Relaxed surfaces of YAlO3 (Pnma)

Miller indices refer to the conventional cell with roughly a = 5.3 Å, b = 7.4 Å, c = 5.2 Å. A slab's termination, or an adsorbate's site, needn't be the most stable one. Unless it was free, the lattice is the bulk crystal's, which may come from another functional.

A (110) slab (12 Al, 36 O and 12 Y atoms), relaxed in r2SCAN:
60
Lattice="5.18 0 0 0 9.0991 0 0 0 28.4422" pbc="T T F"
O 4.696 1.451 7.791
Y 2.597 1.658 7.982
O 1.574 3.702 8.041
O 1.695 8.783 8.022
Al 0.171 0.229 8.89
Al 2.598 4.569 9.123
O 3.925 5.675 9.353
Y 2.558 7.597 9.676
O 3.17 3.059 9.878
Y 0.155 3.319 9.906
O 3.672 0.432 9.962
O 1.116 1.346 9.989
O 0.339 7.796 9.99
O 1.434 5.334 10.238
Al 5.069 6.216 10.91
Al 2.623 1.664 11.035
O 3.593 7.102 11.69
O 4.677 4.624 11.853
Y 5.077 9.082 11.87
O 1.52 2.884 12.05
O 4.081 1.997 12.138
O 2.118 0.232 12.164
Y 2.476 4.911 12.354
O 1.01 6.862 12.424
Al 5.136 3.23 13.075
Al 2.54 7.782 13.143
O 4.055 8.687 13.861
Y 2.612 1.578 13.997
O 2.983 6.228 14.139
O 3.599 3.634 14.22
O 1.009 4.411 14.222
O 0.393 1.817 14.303
Y 0.022 6.467 14.446
O 1.465 8.458 14.581
Al 5.13 0.263 15.299
Al 2.546 4.815 15.367
O 3.6 1.184 16.018
Y 5.066 3.134 16.088
O 1.491 6.048 16.304
O 4.707 7.814 16.278
O 4.11 5.162 16.392
O 2.087 3.421 16.589
Y 2.487 8.062 16.572
O 1.003 0.943 16.752
Al 0.033 6.381 17.408
Al 2.479 1.83 17.532
O 4.024 2.711 18.204
O 2.929 0.249 18.452
Y 2.745 4.726 18.537
O 3.706 6.7 18.454
O 1.082 7.613 18.48
O 0.58 4.987 18.564
Y 5.148 0.448 18.766
O 1.335 2.371 19.089
Al 0.008 3.477 19.319
Al 2.761 7.816 19.552
O 4.164 4.344 20.401
O 4.285 8.361 20.42
Y 0.007 6.387 20.46
O 2.106 6.594 20.651

A (132) slab (28 Al, 84 O and 28 Y atoms), relaxed in r2SCAN with the first 63 atoms held:
140
Lattice="10.4702 0 0 2.8552 11.4949 0 0 0 29.1057" pbc="T T F"
Al 2.636 1.68 11.979
Al 7.871 1.68 11.979
O 9.099 8.978 12.103
O 3.875 9.607 12.252
O 8.367 3.486 12.406
Y 10.637 3.749 12.354
Y 5.116 3.299 12.532
O 6.561 9.577 12.65
O 11.678 9.392 12.723
O 2.673 3.375 12.848
Al 2.709 5.296 12.825
Al 7.944 5.296 12.825
O 2.745 7.217 12.802
O 4.21 1.2 12.927
O 9.327 1.014 13
Y 10.772 7.293 13.118
O 7.521 7.106 13.244
Y 5.251 6.843 13.296
O 1.543 0.985 13.398
O 6.789 1.614 13.547
Al 2.782 8.912 13.671
Al 8.017 8.912 13.671
O 6.39 4.716 13.794
O 11.637 5.345 13.943
Y 10.783 10.981 14.045
O 8.514 10.719 14.097
Y 5.262 10.532 14.223
O 3.852 5.315 14.341
O 8.97 5.13 14.414
Al 5.235 1.034 14.516
Al 10.47 1.034 14.516
O 10.506 2.955 14.493
O 2.82 10.608 14.539
O 4.356 8.433 14.618
O 9.473 8.247 14.691
Y 8.063 3.031 14.809
O 4.812 2.844 14.935
Y 2.542 2.581 14.987
O 12.159 8.218 15.089
O 6.935 8.847 15.238
Al 5.308 4.65 15.362
Al 10.543 4.65 15.362
O 3.681 0.454 15.485
O 8.928 1.083 15.634
Y 8.074 6.719 15.736
O 5.805 6.457 15.788
Y 2.553 6.27 15.915
O 1.143 1.053 16.032
O 6.261 0.868 16.105
O 10.581 6.346 16.23
Al 5.381 8.267 16.207
Al 10.617 8.267 16.207
O 10.652 10.187 16.184
O 1.647 4.17 16.309
O 6.764 3.985 16.382
Y 8.209 10.264 16.5
O 4.958 10.077 16.626
Y 2.688 9.814 16.678
O 9.45 3.956 16.78
O 4.226 4.585 16.929
Al 2.599 0.388 17.053
Al 7.834 0.388 17.053
O 3.827 7.686 17.176
O 6.607 10.836 7.721
O 1.786 2.838 8.513
O 7.024 2.362 8.568
Y 2.583 0.743 8.818
Al 7.851 10.407 8.821
O 0.356 0.668 9.038
Y 7.844 0.395 9.174
O 8.818 6.228 9.404
O 3.616 6.367 9.449
O 9.511 9.892 9.36
O 5.31 0.573 9.472
Al 10.774 2.409 9.507
O 5.236 4.233 9.456
Al 5.491 2.39 9.593
Y 2.867 4.259 9.709
Y 7.892 4 9.847
O 10.17 4.089 9.843
O 6.995 9.547 10.136
O 12.187 9.985 10.148
Al 10.324 5.902 10.327
O 8.992 1.794 10.429
Al 5.124 5.865 10.358
O 3.772 2.351 10.525
Y 2.713 7.935 10.65
O 10.944 7.637 10.686
Y 7.872 7.551 10.787
O 5.32 7.7 10.981
Al 10.61 9.498 10.962
O 5.335 11.386 10.968
O 1.112 2.18 11.108
O 6.454 2.41 11.089
O 1.53 5.305 11.234
O 6.807 5.543 11.18
Al 5.503 9.537 11.248
Y 0.066 0.031 11.293
O 10.262 11.378 11.477
Y 8.039 11.139 11.631
O 4.233 5.253 11.802
O 9.464 5.829 11.928
O 9.097 8.332 17.227
Y 5.445 2.482 17.539
Y 10.274 2.016 17.567
O 3.176 2.251 17.679
Al 2.597 4.028 17.808
O 11.797 8.228 17.783
O 7.873 2.073 17.949
O 6.493 8.067 17.861
O 12.229 11.386 17.893
O 7.974 5.959 18.002
O 6.859 11.18 17.99
Al 7.929 4.049 18.057
Y 5.538 5.966 18.26
Y 10.457 5.603 18.432
O 2.343 5.816 18.381
O 9.567 11.194 18.476
O 1.432 0.279 18.708
Al 2.959 7.583 18.733
Al 8.198 7.724 18.666
O 1.202 3.475 18.823
O 6.324 3.99 18.94
Y 5.333 9.492 19.212
Y 10.496 9.289 19.303
O 3.049 9.451 19.253
O 9.26 3.972 19.53
Al 7.8 11.072 19.506
Al 13.004 11.198 19.509
O 9.713 7.238 19.591
O 4.474 7.282 19.647
O 8.159 9.308 19.585
O 5.284 1.322 19.894
O 9.884 1.478 19.873
Y 7.565 1.276 19.979
Y 2.814 1.497 20.086
Al 10.65 3.025 20.249
O 11.455 10.875 20.47
O 6.271 10.958 20.536
O 1.469 2.594 21.3
